Relaxed structures: I4/mcm Mo2B(101) on R-3m PdCoO2(01-15)

4 cells of Mo2B(101) on 4 of PdCoO2(01-15), with [010] along [2-1-10]; the film is strained by +1.8% and −1.6% in the plane and +0.0% along its normal. The learned potential PET-MAD placed the film on the substrate, for up to three pairs of terminations. DFT then relaxed up to 6 Å on each side of the interface, with the rest of the substrate held and the rest of the film rigid, and the same atoms of each slab alone.

The strained slab of I4/mcm Mo2B(101) alone (28 B and 56 Mo atoms), relaxed in r2SCAN+rVV10:
84
Lattice="-5.634 0 0 0 -14.3529 0 0 0 25.6" pbc="T T F"
Mo -0.35 -13.516 7.28
Mo -3.168 -9.928 7.28
Mo -0.35 -6.34 7.28
Mo -3.167 -2.752 7.28
B -4.229 -11.98 7.572
B -1.412 -8.391 7.573
B -4.229 -4.803 7.573
B -1.412 -1.215 7.573
Mo -3.253 -14.207 7.745
Mo -0.436 -10.619 7.745
Mo -3.253 -7.031 7.745
Mo -0.436 -3.443 7.745
Mo -2.297 -12.089 8.873
Mo -5.114 -8.501 8.873
Mo -2.297 -4.913 8.873
Mo -5.114 -1.324 8.873
B -1.407 -14.327 9.131
B -4.224 -10.739 9.131
B -1.407 -7.151 9.131
B -4.224 -3.563 9.131
Mo -5.21 -12.794 9.526
Mo -2.393 -9.206 9.526
Mo -5.21 -5.618 9.526
Mo -2.393 -2.03 9.526
Mo -3.228 -14.149 10.695
Mo -0.411 -10.561 10.695
Mo -3.228 -6.973 10.695
Mo -0.411 -3.384 10.695
B -1.4 -12.645 11.059
B -4.217 -9.057 11.059
B -1.4 -5.469 11.059
B -4.217 -1.88 11.059
Mo -3.268 -11.242 11.279
Mo -0.451 -7.654 11.279
Mo -3.268 -4.066 11.279
Mo -0.451 -0.477 11.279
Mo -5.168 -12.651 12.51
Mo -2.351 -9.063 12.51
Mo -5.168 -5.475 12.51
Mo -2.351 -1.886 12.51
B -1.392 -11.193 12.804
B -4.209 -7.604 12.804
B -1.392 -4.016 12.804
B -4.209 -0.428 12.804
Mo -2.349 -13.326 13.093
Mo -5.166 -9.738 13.093
Mo -2.349 -6.149 13.093
Mo -5.166 -2.561 13.093
Mo -3.277 -11.151 14.311
Mo -0.46 -7.563 14.311
Mo -3.277 -3.974 14.311
Mo -0.46 -0.386 14.311
B -4.218 -13.352 14.517
B -1.401 -9.764 14.517
B -4.218 -6.175 14.517
B -1.401 -2.587 14.517
Mo -0.422 -11.844 14.904
Mo -3.239 -8.256 14.904
Mo -0.422 -4.668 14.904
Mo -3.239 -1.08 14.904
Mo -2.408 -13.165 16.066
Mo -5.225 -9.576 16.066
Mo -2.408 -5.988 16.066
Mo -5.225 -2.4 16.066
B -4.244 -11.626 16.491
B -1.427 -8.038 16.491
B -4.244 -4.45 16.491
B -1.427 -0.861 16.491
Mo -5.106 -13.884 16.71
Mo -2.289 -10.296 16.71
Mo -5.106 -6.708 16.71
Mo -2.289 -3.12 16.71
Mo -0.464 -11.753 17.882
Mo -3.281 -8.165 17.882
Mo -0.464 -4.576 17.882
Mo -3.281 -0.988 17.882
B -1.421 -13.993 18.01
B -4.237 -10.405 18.01
B -1.421 -6.816 18.01
B -4.237 -3.228 18.01
Mo -3.133 -12.439 18.315
Mo -0.316 -8.851 18.315
Mo -3.133 -5.263 18.315
Mo -0.316 -1.675 18.315

The interface (28 B, 24 Co, 56 Mo, 48 O and 24 Pd atoms), relaxed in r2SCAN+rVV10:
180
Lattice="-5.634 0 0 0 -14.3529 0 0 0 38.4" pbc="T T F"
Pd -4.22 -11.126 7.392
Pd -1.403 -11.126 7.392
Pd -5.628 -3.949 7.392
Pd -2.811 -3.949 7.392
O -2.819 -8.21 8.067
O -0.002 -8.21 8.067
O -4.228 -1.034 8.067
O -1.411 -1.034 8.067
Co -2.818 -14.216 8.274
Co -0.001 -14.216 8.274
O -4.227 -12.932 8.329
O -1.41 -12.932 8.329
Co -4.226 -7.04 8.274
Co -1.409 -7.04 8.274
O -2.819 -5.755 8.329
O -0.002 -5.755 8.329
Pd -2.818 -9.776 9.278
Pd -0.001 -9.776 9.278
Pd -4.226 -2.599 9.278
Pd -1.409 -2.599 9.278
O -2.818 -13.979 10.111
O -0.001 -13.979 10.111
O -4.226 -6.803 10.111
O -1.409 -6.803 10.111
Co -4.227 -12.728 10.228
Co -1.41 -12.728 10.228
Co -2.819 -5.551 10.228
Co -0.002 -5.551 10.228
O -2.818 -11.474 10.365
O -0.001 -11.474 10.365
O -4.226 -4.298 10.365
O -1.409 -4.298 10.365
Pd -4.226 -8.441 11.256
Pd -1.409 -8.441 11.256
Pd -2.817 -1.264 11.256
Pd 0 -1.264 11.256
O -4.226 -12.585 12.113
O -1.409 -12.585 12.113
O -2.817 -5.409 12.113
O 0 -5.409 12.113
Co -2.818 -11.339 12.25
Co -0.001 -11.339 12.25
Co -4.227 -4.162 12.25
Co -1.41 -4.162 12.25
O -4.226 -10.085 12.375
O -1.409 -10.085 12.375
O -2.817 -2.908 12.375
O 0 -2.908 12.375
Pd -4.226 -14.22 13.254
Pd -1.409 -14.22 13.254
Pd -2.817 -7.044 13.254
Pd 0 -7.044 13.254
O -2.841 -11.196 14.134
O -0.022 -11.196 14.133
O -4.204 -4.016 14.132
O -1.39 -4.011 14.133
Co -4.262 -9.947 14.266
Co -1.442 -9.941 14.259
Co -5.603 -2.763 14.258
Co -2.785 -2.767 14.262
O -2.86 -8.692 14.386
O -0.033 -8.688 14.394
O -4.191 -1.511 14.383
O -1.375 -1.506 14.404
Pd -5.578 -12.851 15.248
Pd -4.26 -5.671 15.25
Pd -1.462 -5.665 15.237
Pd -2.785 -12.848 15.254
O -1.489 -9.793 16.138
O -5.559 -2.616 16.141
O -4.31 -9.804 16.171
O -2.742 -2.637 16.154
Co -2.924 -8.554 16.253
Co -0.099 -8.553 16.275
O -1.524 -7.319 16.328
Co -4.127 -1.381 16.25
Co -1.317 -1.379 16.278
O -4.321 -7.3 16.398
O -5.52 -0.134 16.394
O -2.723 -0.133 16.397
Pd -1.352 -11.461 17.19
Pd -0.047 -4.275 17.211
Pd -4.169 -11.431 17.345
Pd -2.9 -4.256 17.341
O -4.023 -1.31 18.146
O -1.218 -13.178 18.169
O -0.201 -8.465 18.24
O -2.998 -8.43 18.188
Co -1.606 -7.182 18.242
O -0.193 -5.963 18.216
O -1.222 -1.287 18.268
Co -5.418 -0.035 18.338
Co -2.642 -0.012 18.321
Co -4.423 -7.169 18.352
O -4.024 -13.07 18.474
O -3.009 -5.867 18.541
Mo -3.733 -9.24 19.87
Mo -0.925 -5.46 19.947
Mo -3.868 -2.17 19.933
Mo -1.012 -12.631 19.992
Mo -3.835 -12.052 20.296
Mo -3.678 -4.918 20.338
Mo -1.083 -1.352 20.302
B -2.018 -10.688 20.415
Mo -0.998 -8.534 20.409
B -1.975 -3.519 20.446
B -4.684 -7.179 20.45
B -4.891 -0.02 20.45
Mo -2.897 -14.242 21.57
Mo -0.055 -10.655 21.668
Mo -2.801 -7.055 21.691
Mo -0.064 -3.448 21.664
B -4.754 -8.428 21.805
B -4.841 -1.265 21.814
B -2.043 -11.983 21.912
B -2.007 -4.819 21.949
Mo -0.126 -6.345 22.226
Mo -0.17 -13.539 22.283
Mo -2.969 -9.904 22.309
Mo -2.963 -2.757 22.345
Mo -3.824 -12.181 23.428
Mo -0.998 -1.407 23.448
Mo -0.964 -8.582 23.459
Mo -3.815 -5.002 23.461
B -1.997 -13.681 23.792
B -4.795 -10.114 23.84
B -1.956 -6.503 23.827
B -4.801 -2.925 23.844
Mo -3.84 -7.91 24.018
Mo -3.853 -0.727 23.997
Mo -1.04 -11.496 24.053
Mo -1.031 -4.315 24.053
Mo -0.111 -13.667 25.262
Mo -2.928 -10.079 25.262
Mo -0.111 -6.491 25.262
Mo -2.928 -2.903 25.262
B -4.786 -11.537 25.556
B -1.969 -7.949 25.556
B -4.786 -4.361 25.556
B -1.969 -0.773 25.556
Mo -2.926 -12.993 25.845
Mo -0.109 -9.404 25.845
Mo -2.926 -5.816 25.845
Mo -0.109 -2.228 25.845
Mo -1.038 -11.579 27.063
Mo -3.854 -7.991 27.063
Mo -1.038 -4.403 27.063
Mo -3.854 -0.815 27.063
B -4.795 -12.966 27.269
B -1.978 -9.378 27.269
B -4.795 -5.79 27.269
B -1.978 -2.202 27.269
Mo -3.816 -10.886 27.656
Mo -0.999 -7.298 27.656
Mo -3.816 -3.709 27.656
Mo -0.999 -0.121 27.656
Mo -2.985 -13.154 28.817
Mo -0.168 -9.566 28.817
Mo -2.985 -5.977 28.817
Mo -0.168 -2.389 28.817
B -2.004 -11.104 29.243
B -4.821 -7.516 29.243
B -2.004 -3.928 29.243
B -4.821 -0.339 29.243
Mo -0.049 -12.434 29.462
Mo -2.866 -8.846 29.462
Mo -0.049 -5.258 29.462
Mo -2.866 -1.669 29.462
Mo -3.858 -10.977 30.634
Mo -1.041 -7.389 30.634
Mo -3.858 -3.801 30.634
Mo -1.041 -0.213 30.634
B -1.998 -12.326 30.762
B -4.815 -8.737 30.762
B -1.998 -5.149 30.762
B -4.815 -1.561 30.762
Mo -3.71 -13.879 31.067
Mo -0.893 -10.291 31.067
Mo -3.71 -6.703 31.067
Mo -0.893 -3.115 31.067
